Relaxed surfaces of InCl (Cmcm)

Miller indices refer to the conventional cell with roughly a = 4.3 Å, b = 11.9 Å, c = 4.5 Å. A slab's termination, or an adsorbate's site, needn't be the most stable one. Unless it was free, the lattice is the bulk crystal's, which may come from another functional.

A (101) slab (14 Cl and 14 In atoms), relaxed in r2SCAN+rVV10:
28
Lattice="6.1228 0 0 0 11.9954 0 0 0 23.5132" pbc="T T F"
In 3.492 1.316 7.177
In 0.431 4.682 7.177
Cl 0.565 1.84 7.392
Cl 3.627 4.158 7.392
Cl 5.023 7.855 8.777
Cl 1.962 10.139 8.777
In 2.183 7.388 8.862
In 5.244 10.605 8.862
Cl 3.422 1.857 10.044
Cl 0.36 4.141 10.044
In 0.48 1.337 10.201
In 3.541 4.661 10.201
In 5.47 7.124 11.757
Cl 2.408 7.978 11.757
Cl 5.47 10.015 11.757
In 2.408 10.869 11.757
In 4.337 1.337 13.312
In 1.276 4.661 13.312
Cl 1.395 1.857 13.469
Cl 4.457 4.141 13.469
In 2.634 7.388 14.651
Cl 5.916 7.855 14.736
Cl 2.855 10.139 14.736
In 5.696 10.605 14.651
Cl 4.252 1.84 16.122
Cl 1.19 4.158 16.122
In 1.325 1.316 16.336
In 4.386 4.682 16.336

A (112) slab (14 Cl and 14 In atoms), relaxed in r2SCAN+rVV10:
28
Lattice="6.3584 0 0 -2.8036 9.1164 0 0 0 27.4816" pbc="T T F"
In -0.06 7.56 7.403
Cl 2.516 8.365 7.905
Cl 1.102 5.033 8.292
In 3.707 5.799 8.786
In 1.226 2.089 9.102
Cl 3.88 2.81 9.623
Cl -0.318 8.441 10.199
In 5.173 0.248 10.556
In -0.181 5.482 11.081
Cl 2.517 6.306 11.387
Cl 1.1 2.845 11.984
In 3.778 3.599 12.502
In -1.622 8.97 12.977
Cl 3.808 0.66 13.486
Cl -0.253 6.3 13.995
In 2.373 7.106 14.505
In -0.223 3.36 14.979
Cl 2.454 4.114 15.498
Cl 1.038 0.653 16.094
In 3.736 1.478 16.4
In -1.619 6.711 16.926
Cl 1.069 7.635 17.282
Cl -0.326 4.149 17.858
In 2.329 4.871 18.379
In -0.152 1.161 18.695
Cl 2.452 1.927 19.19
Cl -1.765 7.711 19.577
In 0.811 8.516 20.078

A (001) slab (16 Cl and 16 In atoms), relaxed in r2SCAN+rVV10:
32
Lattice="6.3584 0 0 2.8036 7.9653 0 0 0 32.0767" pbc="T T F"
In 6.411 4.403 7.421
Cl 3.799 5.377 7.511
Cl 6.785 6.523 9.339
In 4.102 7.589 9.266
Cl 5.203 2.609 9.435
In 2.655 3.589 9.41
Cl 3.872 5.414 11.295
In 5.139 0.407 11.553
In 6.575 4.404 11.58
Cl 2.52 1.345 11.847
Cl 5.343 2.676 13.812
In 2.67 3.587 13.831
Cl 6.588 6.512 13.828
In 3.996 7.508 13.798
Cl 2.497 1.363 15.811
In 5.146 0.416 16.017
In 6.548 4.399 16.06
Cl 3.899 5.346 16.266
Cl 5.186 2.529 18.249
In 4.071 7.57 18.245
In 2.595 3.525 18.279
Cl 6.745 6.659 18.265
Cl 3.922 5.328 20.23
In 5.173 0.421 20.497
In 6.54 4.39 20.524
Cl 2.47 1.432 20.782
Cl 6.604 6.592 22.642
Cl 5.383 2.54 22.737
In 4.057 7.572 22.667
In 2.7 3.606 22.811
Cl 2.397 1.394 24.566
In 5.009 0.421 24.656

A (112) slab (14 Cl and 14 In atoms), relaxed in r2SCAN+rVV10:
28
Lattice="6.3584 0 0 -2.8036 9.1164 0 0 0 27.2912" pbc="T T F"
Cl -0.414 8.358 7.459
In 5.007 0.021 7.813
In -0.208 5.495 7.963
Cl 2.498 6.357 8.492
Cl 1.084 2.807 9.216
In 3.632 3.649 9.651
In -1.633 8.98 9.933
Cl 3.807 0.62 10.534
Cl -0.354 6.249 10.799
In 2.343 7.126 11.451
In -0.175 3.267 11.833
Cl 2.457 4.109 12.289
Cl 1.084 0.7 13.078
In 3.732 1.494 13.525
In -1.579 6.789 13.766
Cl 1.069 7.583 14.213
Cl -0.304 4.173 15.002
In 2.328 5.015 15.458
In -0.19 1.156 15.84
Cl 2.507 2.033 16.492
Cl -1.654 7.663 16.758
In 0.982 8.419 17.359
In 4.88 4.633 17.64
Cl 1.069 5.475 18.075
Cl -0.345 1.926 18.799
In 2.361 2.788 19.328
In 3.504 8.262 19.478
Cl -0.237 9.041 19.833

A (001) slab (8 Cl and 8 In atoms), relaxed in r2SCAN+rVV10:
16
Lattice="4.2222 0 0 -2.1111 5.9977 0 0 0 29.8596" pbc="T T F"
Cl 2.111 1.779 7.33
In 2.111 4.492 7.288
In 0 1.165 9.271
Cl 0 4.008 9.328
Cl 2.111 1.868 11.608
In 2.111 4.67 11.657
In 0 1.277 13.769
Cl 0 4.082 13.823
Cl 2.111 1.916 16.037
In 2.111 4.72 16.09
In 0 1.328 18.203
Cl 0 4.129 18.252
Cl 2.111 1.989 20.531
In 2.111 4.833 20.589
Cl 0 4.219 22.529
In 0 1.505 22.572

A (010) slab (8 Cl and 8 In atoms), relaxed in r2SCAN+rVV10 with the first 4 atoms held:
16
Lattice="4.2222 0 0 0 4.4342 0 0 0 35.7392" pbc="T T F"
Cl 2.111 3.326 15.984
In 0 1.109 16.574
In 0 3.326 19.165
Cl 2.111 1.109 19.755
In 0 3.326 7.078
Cl 2.111 1.109 7.748
Cl 0 3.326 9.871
In 2.111 1.109 10.536
In 2.111 3.326 13.162
Cl 0 1.109 13.766
Cl 0 3.326 21.974
In 2.111 1.109 22.577
In 2.111 3.326 25.203
Cl 0 1.109 25.868
Cl 2.111 3.326 27.991
In 0 1.109 28.662
